Relaxed structures from a DFT study of Be on Ga's site at the perfect screw dislocation in GaP (F-43m)

They can include metastable forms and reference structures, such as a clean host or a free molecule. Learned potentials proposed many of the starting structures, and made any amorphous part.

The defect in the perfect supercell (BeGa287P288, charge -1), relaxed in r2SCAN:
576
Lattice="20.0321 -18.8864 0 20.0321 18.8864 0 0 0 15.4207" pbc="T T T"
P 20.03 -16.527 0
Ga 22.255 -15.738 0
P 15.58 -13.38 0
P 22.259 -13.377 0
Ga 17.805 -12.592 0
Ga 24.485 -12.587 -0.001
P 11.129 -10.231 0
P 17.806 -10.23 0
P 24.488 -10.228 -0.001
Ga 13.354 -9.443 0
Ga 20.033 -9.443 0
P 13.355 -7.081 0
P 20.035 -7.081 0
Ga 8.901 -6.295 0
Ga 15.581 -6.294 0
Ga 22.264 -6.296 -0.001
P 8.902 -3.933 0
P 15.581 -3.933 0
P 22.261 -3.935 0
Ga 4.447 -3.148 0
Ga 11.128 -3.145 0
Ga 17.808 -3.146 0
P 4.45 -0.786 0
P 11.128 -0.785 0
P 17.807 -0.785 0
P 24.487 -0.789 0
P 37.834 -0.792 -0.001
Ga 6.675 0.003 0
Ga 13.354 0.005 0
Ga 20.035 0.001 0
P 6.678 2.364 0
P 13.354 2.364 0
P 20.033 2.361 0
P 26.712 2.358 0
P 33.386 2.355 -0.001
Ga 22.26 3.147 0
Ga 28.939 3.142 0
Ga 35.61 3.143 -0.001
Ga 8.903 3.155 0
Ga 15.58 3.155 0
P 8.906 5.514 -0.001
P 15.578 5.514 -0.001
P 22.258 5.508 0
P 28.936 5.505 0
Ga 17.803 6.301 0
Ga 24.484 6.295 0
Ga 31.161 6.294 0
P 17.802 8.659 -0.001
P 24.483 8.656 0
Ga 20.026 9.444 0
Ga 26.708 9.442 0
P 20.026 11.804 -0.001
P 26.708 11.804 0
Ga 22.25 12.59 0
P 22.254 14.951 0
Ga 20.025 18.883 -0.001
Ga 18.917 -15.74 1.927
P 18.919 -13.378 1.927
P 25.597 -13.376 1.927
Ga 14.467 -12.593 1.927
Ga 21.145 -12.59 1.927
P 14.468 -10.23 1.927
P 21.147 -10.229 1.927
P 27.826 -10.227 1.925
Ga 10.015 -9.443 1.928
Ga 16.694 -9.443 1.928
Ga 23.375 -9.442 1.926
P 10.015 -7.082 1.928
P 16.695 -7.081 1.928
P 23.381 -7.081 1.925
P 30.055 -7.079 1.918
Ga 12.241 -6.294 1.928
Ga 18.922 -6.295 1.928
Ga 25.615 -6.298 1.918
Ga 32.295 -6.311 1.872
P 5.562 -3.935 1.928
P 12.241 -3.933 1.928
P 18.921 -3.933 1.928
P 25.604 -3.937 1.926
P 32.272 -3.944 1.918
Ga 27.836 -3.157 1.918
Ga 34.494 -3.159 1.919
Ga 7.787 -3.146 1.928
Ga 14.468 -3.145 1.928
Ga 21.149 -3.148 1.927
P 1.109 -0.788 1.927
P 7.789 -0.785 1.927
P 14.468 -0.785 1.928
P 21.147 -0.787 1.928
P 27.827 -0.793 1.925
P 34.498 -0.793 1.925
Ga 3.334 0 1.927
Ga 10.015 0.004 1.927
Ga 16.694 0.004 1.928
Ga 23.375 -0.002 1.927
Ga 30.057 -0.016 1.918
Ga 36.72 -0.005 1.926
P 3.337 2.361 1.927
P 10.016 2.364 1.927
P 16.693 2.364 1.927
P 23.373 2.359 1.928
P 30.051 2.351 1.925
P 36.724 2.358 1.927
Ga 25.6 3.145 1.927
Ga 32.275 3.142 1.926
Ga 5.563 3.15 1.927
Ga 12.242 3.156 1.927
Ga 18.92 3.15 1.928
P 12.241 5.514 1.925
P 18.918 5.51 1.927
P 25.597 5.507 1.928
P 32.274 5.506 1.927
Ga 7.792 6.301 1.926
Ga 14.464 6.314 1.922
Ga 21.144 6.296 1.928
Ga 27.823 6.293 1.928
P 14.458 8.673 1.913
P 21.143 8.657 1.927
P 27.822 8.655 1.928
Ga 16.684 9.449 1.926
Ga 23.368 9.443 1.928
Ga 10.024 9.451 1.919
P 16.674 11.807 1.913
P 23.367 11.804 1.927
Ga 18.9 12.588 1.922
Ga 25.593 12.591 1.928
P 18.913 14.95 1.925
Ga 21.137 15.736 1.927
Ga 28.948 -6.3 3.846
Ga 31.17 -3.159 3.846
P 13.348 11.808 3.84
P 20.03 -16.526 3.855
Ga 22.256 -15.739 3.855
P 15.58 -13.379 3.855
P 22.258 -13.377 3.855
Ga 17.806 -12.591 3.855
Ga 24.485 -12.589 3.855
P 11.129 -10.231 3.855
P 17.807 -10.229 3.855
P 24.486 -10.229 3.855
Ga 13.354 -9.443 3.855
Ga 20.034 -9.443 3.855
Ga 26.715 -9.442 3.853
P 13.355 -7.081 3.855
P 20.037 -7.081 3.854
P 26.717 -7.082 3.854
Ga 8.901 -6.295 3.856
Ga 15.582 -6.294 3.855
Ga 22.266 -6.296 3.853
P 8.902 -3.933 3.855
P 15.581 -3.933 3.855
P 22.262 -3.935 3.855
P 28.939 -3.938 3.853
P 35.609 -3.938 3.853
Ga 24.492 -3.152 3.853
Ga 4.447 -3.148 3.855
Ga 11.128 -3.145 3.855
Ga 17.808 -3.146 3.855
P 4.449 -0.787 3.855
P 11.128 -0.785 3.855
P 17.807 -0.785 3.856
P 24.488 -0.79 3.855
P 31.163 -0.794 3.854
P 37.836 -0.789 3.854
Ga 6.675 0.002 3.855
Ga 13.354 0.005 3.855
Ga 20.035 0.001 3.855
Ga 26.716 -0.006 3.853
Ga 33.387 -0.007 3.853
P 6.677 2.362 3.855
P 13.354 2.364 3.855
P 20.033 2.361 3.856
P 26.712 2.357 3.855
P 33.387 2.358 3.855
Ga 22.26 3.147 3.855
Ga 28.94 3.141 3.853
Ga 35.611 3.145 3.854
Ga 8.903 3.152 3.855
Ga 15.579 3.156 3.854
P 8.904 5.511 3.854
P 15.577 5.516 3.851
P 22.258 5.508 3.855
P 28.936 5.504 3.855
Ga 11.131 6.302 3.854
Ga 17.804 6.3 3.854
Ga 24.484 6.294 3.855
Ga 31.161 6.293 3.855
P 11.13 8.66 3.853
P 17.803 8.658 3.853
P 24.483 8.656 3.856
Ga 20.027 9.444 3.855
Ga 26.708 9.442 3.856
Ga 13.358 9.45 3.85
P 20.023 11.805 3.851
P 26.707 11.804 3.856
Ga 15.574 12.585 3.85
Ga 22.249 12.589 3.854
P 22.254 14.951 3.855
Ga 17.799 15.734 3.854
Ga 20.028 18.884 3.855
Ga 18.917 -15.74 5.783
P 18.919 -13.378 5.783
P 25.597 -13.377 5.783
Ga 14.467 -12.592 5.783
Ga 21.145 -12.59 5.783
P 14.468 -10.23 5.783
P 21.146 -10.229 5.783
P 27.825 -10.229 5.783
Ga 10.016 -9.444 5.783
Ga 16.694 -9.443 5.783
Ga 23.375 -9.443 5.783
P 10.015 -7.082 5.783
P 16.696 -7.081 5.783
P 23.376 -7.082 5.783
P 30.051 -7.082 5.782
Ga 12.241 -6.294 5.783
Ga 18.924 -6.295 5.783
Ga 25.606 -6.298 5.783
Ga 32.281 -6.301 5.783
P 5.562 -3.935 5.783
P 12.241 -3.933 5.783
P 18.922 -3.934 5.783
P 25.601 -3.936 5.783
P 32.274 -3.939 5.783
Ga 27.831 -3.154 5.782
Ga 34.499 -3.155 5.783
Ga 7.787 -3.147 5.783
Ga 14.468 -3.145 5.783
Ga 21.15 -3.149 5.783
P 1.11 -0.788 5.783
P 7.789 -0.786 5.783
P 14.467 -0.784 5.783
P 21.148 -0.788 5.783
P 27.826 -0.791 5.782
P 34.498 -0.791 5.783
Ga 3.335 0 5.783
Ga 10.015 0.003 5.783
Ga 16.693 0.005 5.783
Ga 23.376 -0.003 5.783
Ga 30.054 -0.008 5.783
Ga 36.722 -0.004 5.783
P 3.337 2.361 5.783
P 10.015 2.363 5.783
P 16.692 2.366 5.783
P 23.373 2.359 5.783
P 30.05 2.356 5.783
P 36.724 2.359 5.783
Ga 5.563 3.15 5.783
Ga 25.6 3.144 5.783
Ga 32.275 3.144 5.783
Ga 12.242 3.153 5.783
Ga 18.919 3.15 5.783
P 12.242 5.512 5.783
P 18.917 5.51 5.783
P 25.598 5.506 5.783
P 32.274 5.507 5.783
Ga 7.792 6.299 5.783
Ga 14.467 6.302 5.783
Ga 21.143 6.296 5.783
Ga 27.824 6.291 5.783
P 14.465 8.661 5.783
P 21.142 8.657 5.783
P 27.823 8.654 5.783
Ga 10.022 9.445 5.782
Ga 16.691 9.445 5.783
Ga 23.367 9.443 5.783
P 16.688 11.804 5.783
P 23.365 11.804 5.783
Ga 18.912 12.588 5.783
Ga 25.591 12.59 5.783
P 18.915 14.95 5.783
Ga 21.139 15.737 5.783
P 20.03 -16.527 7.711
Ga 22.256 -15.738 7.711
P 15.58 -13.379 7.71
P 22.258 -13.377 7.71
Ga 17.806 -12.591 7.71
Ga 24.485 -12.589 7.711
P 11.129 -10.231 7.711
P 17.807 -10.229 7.711
P 24.486 -10.229 7.711
Ga 13.354 -9.443 7.71
Ga 20.034 -9.443 7.711
Ga 26.715 -9.442 7.713
P 13.355 -7.081 7.71
P 20.037 -7.081 7.711
P 26.716 -7.082 7.712
Ga 8.901 -6.295 7.71
Ga 15.582 -6.294 7.71
Ga 22.266 -6.296 7.713
Ga 28.948 -6.3 7.719
P 8.902 -3.933 7.71
P 15.581 -3.933 7.71
P 22.262 -3.935 7.711
P 28.939 -3.938 7.712
P 35.609 -3.938 7.713
Ga 24.491 -3.152 7.712
Ga 31.17 -3.159 7.719
Ga 4.447 -3.148 7.711
Ga 11.128 -3.145 7.71
Ga 17.808 -3.146 7.71
P 4.449 -0.787 7.711
P 11.128 -0.785 7.711
P 17.807 -0.784 7.71
P 24.488 -0.789 7.711
P 31.163 -0.794 7.712
P 37.836 -0.789 7.711
Ga 6.675 0.002 7.711
Ga 13.354 0.005 7.711
Ga 20.035 0.001 7.71
Ga 26.716 -0.006 7.712
Ga 33.387 -0.006 7.713
P 6.677 2.362 7.711
P 13.354 2.364 7.711
P 20.033 2.361 7.71
P 26.712 2.357 7.711
P 33.387 2.358 7.711
Ga 22.26 3.147 7.71
Ga 28.94 3.14 7.713
Ga 35.611 3.145 7.711
Ga 8.903 3.152 7.711
Ga 15.579 3.156 7.712
P 8.904 5.511 7.711
P 15.577 5.516 7.715
P 22.258 5.508 7.71
P 28.936 5.504 7.711
Ga 11.131 6.303 7.712
Ga 17.804 6.3 7.711
Ga 24.484 6.294 7.71
Ga 31.161 6.293 7.711
P 11.13 8.66 7.713
P 17.802 8.659 7.713
P 24.483 8.656 7.71
Ga 20.027 9.444 7.711
Ga 26.708 9.442 7.71
Ga 13.358 9.45 7.715
P 13.348 11.808 7.726
P 20.023 11.805 7.715
P 26.707 11.804 7.71
Ga 15.574 12.585 7.715
Ga 22.249 12.59 7.712
P 22.254 14.951 7.711
Ga 17.799 15.734 7.712
Ga 20.027 18.884 7.711
Ga 18.917 -15.74 9.639
P 18.919 -13.378 9.638
P 25.597 -13.376 9.638
Ga 14.467 -12.593 9.638
Ga 21.145 -12.59 9.639
P 14.468 -10.23 9.638
P 21.147 -10.229 9.638
P 27.826 -10.227 9.64
Ga 10.015 -9.443 9.638
Ga 16.694 -9.443 9.638
Ga 23.375 -9.442 9.64
P 10.015 -7.082 9.638
P 16.694 -7.081 9.638
P 23.381 -7.081 9.64
P 30.055 -7.078 9.646
Ga 12.241 -6.294 9.638
Ga 18.922 -6.295 9.638
Ga 25.615 -6.298 9.647
P 5.562 -3.935 9.638
P 12.241 -3.933 9.638
P 18.921 -3.933 9.638
P 25.603 -3.937 9.639
P 32.271 -3.944 9.646
Ga 27.835 -3.157 9.647
Ga 34.493 -3.159 9.646
Ga 7.787 -3.146 9.638
Ga 14.467 -3.145 9.638
Ga 21.149 -3.148 9.638
P 1.109 -0.789 9.639
P 7.789 -0.785 9.638
P 14.468 -0.785 9.638
P 21.147 -0.787 9.638
P 27.827 -0.793 9.639
P 34.498 -0.792 9.64
Ga 3.334 0 9.639
Ga 10.015 0.004 9.638
Ga 16.694 0.004 9.638
Ga 23.375 -0.002 9.638
Ga 30.057 -0.016 9.648
Ga 36.72 -0.005 9.64
P 3.337 2.361 9.638
P 10.016 2.364 9.639
P 16.693 2.364 9.638
P 23.372 2.36 9.638
P 30.051 2.351 9.641
P 36.724 2.358 9.639
Ga 25.599 3.145 9.638
Ga 32.274 3.143 9.64
Ga 5.563 3.15 9.638
Ga 12.242 3.156 9.639
Ga 18.92 3.15 9.638
P 12.241 5.514 9.64
P 18.918 5.51 9.638
P 25.597 5.507 9.638
P 32.274 5.506 9.638
Ga 7.792 6.301 9.639
Ga 14.464 6.314 9.644
Ga 21.144 6.296 9.638
Ga 27.823 6.293 9.638
P 21.143 8.657 9.639
P 27.822 8.655 9.638
Ga 16.684 9.45 9.64
Ga 23.368 9.443 9.638
Ga 10.023 9.452 9.646
P 23.367 11.804 9.639
Ga 18.9 12.588 9.644
Ga 25.592 12.591 9.638
P 18.913 14.95 9.641
Ga 21.137 15.736 9.639
Ga 32.295 -6.311 9.694
P 14.458 8.673 9.652
P 16.674 11.807 9.652
P 20.03 -16.527 11.566
Ga 22.256 -15.738 11.566
P 15.58 -13.38 11.566
P 22.259 -13.377 11.566
Ga 17.805 -12.592 11.566
Ga 24.485 -12.587 11.567
P 11.129 -10.23 11.566
P 17.806 -10.23 11.566
P 24.488 -10.228 11.566
Ga 13.354 -9.443 11.566
Ga 20.033 -9.443 11.566
Ga 26.718 -9.437 11.571
P 13.354 -7.081 11.566
P 20.035 -7.081 11.565
P 26.734 -7.079 11.572
Ga 8.901 -6.295 11.566
Ga 15.581 -6.294 11.566
Ga 22.264 -6.297 11.566
Ga 28.981 -6.311 11.611
P 8.902 -3.933 11.566
P 15.581 -3.933 11.566
P 22.261 -3.935 11.565
P 28.947 -3.943 11.568
P 35.603 -3.943 11.572
Ga 24.491 -3.152 11.567
Ga 31.19 -3.187 11.612
Ga 4.447 -3.148 11.566
Ga 11.128 -3.145 11.566
Ga 17.808 -3.146 11.566
P 4.45 -0.786 11.566
P 11.128 -0.785 11.566
P 17.807 -0.785 11.566
P 24.487 -0.789 11.566
P 31.166 -0.812 11.572
P 37.834 -0.792 11.567
Ga 6.675 0.003 11.566
Ga 13.354 0.005 11.566
Ga 20.034 0.001 11.566
Ga 26.716 -0.005 11.567
Ga 33.383 -0.011 11.571
Ga 40.057 -0.003 11.566
P 6.677 2.363 11.566
P 13.354 2.364 11.566
P 20.033 2.361 11.566
P 26.712 2.358 11.566
P 33.386 2.355 11.566
Ga 22.26 3.147 11.566
Ga 28.939 3.142 11.566
Ga 35.61 3.143 11.567
Ga 8.903 3.155 11.566
Ga 15.58 3.155 11.566
P 8.906 5.514 11.566
P 15.578 5.514 11.567
P 22.258 5.508 11.566
P 28.936 5.506 11.566
Ga 11.131 6.314 11.568
Ga 17.804 6.301 11.566
Ga 24.484 6.295 11.566
Ga 31.161 6.294 11.566
P 11.133 8.667 11.572
P 17.802 8.659 11.566
P 24.483 8.656 11.566
Ga 20.026 9.444 11.566
Ga 26.708 9.442 11.566
Ga 13.347 9.507 11.578
P 20.026 11.804 11.567
P 26.708 11.804 11.566
Ga 15.517 12.576 11.578
Ga 22.25 12.59 11.566
P 22.254 14.951 11.566
Ga 17.789 15.73 11.568
P 13.284 11.853 11.685
Ga 18.913 -15.743 13.493
P 18.918 -13.38 13.493
P 25.602 -13.371 13.493
Ga 14.467 -12.592 13.493
Ga 21.144 -12.591 13.493
P 14.467 -10.23 13.493
P 21.146 -10.23 13.493
P 27.841 -10.215 13.493
Ga 10.015 -9.444 13.493
Ga 16.694 -9.443 13.493
Ga 23.374 -9.443 13.493
Ga 30.065 -9.38 13.493
P 10.015 -7.082 13.493
P 16.694 -7.081 13.493
P 23.377 -7.082 13.493
P 30.188 -7.034 13.493
Ga 12.241 -6.294 13.493
Ga 18.922 -6.295 13.493
Ga 25.609 -6.301 13.493
Be 32.274 -6.297 13.493
P 32.274 -4.086 13.493
P 5.562 -3.935 13.493
P 12.241 -3.933 13.493
P 18.921 -3.933 13.493
P 25.603 -3.938 13.493
Ga 27.836 -3.158 13.492
Ga 34.444 -3.186 13.493
Ga 7.787 -3.146 13.493
Ga 14.468 -3.145 13.493
Ga 21.149 -3.148 13.493
P 1.11 -0.788 13.493
P 7.789 -0.785 13.493
P 14.468 -0.785 13.493
P 21.147 -0.787 13.493
P 27.827 -0.793 13.493
P 34.491 -0.811 13.493
Ga 3.335 0.001 13.493
Ga 10.015 0.004 13.493
Ga 16.694 0.004 13.493
Ga 23.375 -0.002 13.493
Ga 30.057 -0.011 13.493
Ga 36.711 -0.014 13.493
P 3.339 2.363 13.493
P 10.016 2.364 13.493
P 16.693 2.364 13.493
P 23.372 2.36 13.493
P 30.05 2.354 13.493
P 36.721 2.352 13.493
Ga 25.599 3.145 13.493
Ga 32.274 3.144 13.493
Ga 5.565 3.154 13.493
Ga 12.242 3.156 13.493
Ga 18.919 3.151 13.493
P 12.242 5.514 13.493
P 18.918 5.51 13.493
P 25.597 5.507 13.493
P 32.274 5.507 13.493
Ga 7.798 6.313 13.493
Ga 14.465 6.313 13.493
Ga 21.143 6.296 13.493
Ga 27.823 6.293 13.493
P 14.459 8.666 13.493
P 21.143 8.657 13.493
P 27.822 8.655 13.493
Ga 23.367 9.443 13.493
Ga 16.681 9.451 13.493
P 16.68 11.808 13.493
P 23.367 11.804 13.493
Ga 18.901 12.588 13.493
Ga 25.592 12.591 13.493
P 18.914 14.95 13.493
Ga 21.136 15.736 13.493
P 13.284 11.853 15.301
Ga 26.718 -9.437 15.415
P 26.733 -7.079 15.414
Ga 28.98 -6.311 15.374
P 28.947 -3.943 15.417
P 35.604 -3.943 15.414
Ga 24.491 -3.152 15.419
Ga 31.19 -3.187 15.374
P 31.166 -0.812 15.414
Ga 26.716 -0.006 15.419
Ga 33.383 -0.011 15.415
Ga 11.131 6.313 15.419
P 11.134 8.666 15.414
Ga 13.347 9.507 15.408
Ga 15.517 12.576 15.408
Ga 17.79 15.73 15.419
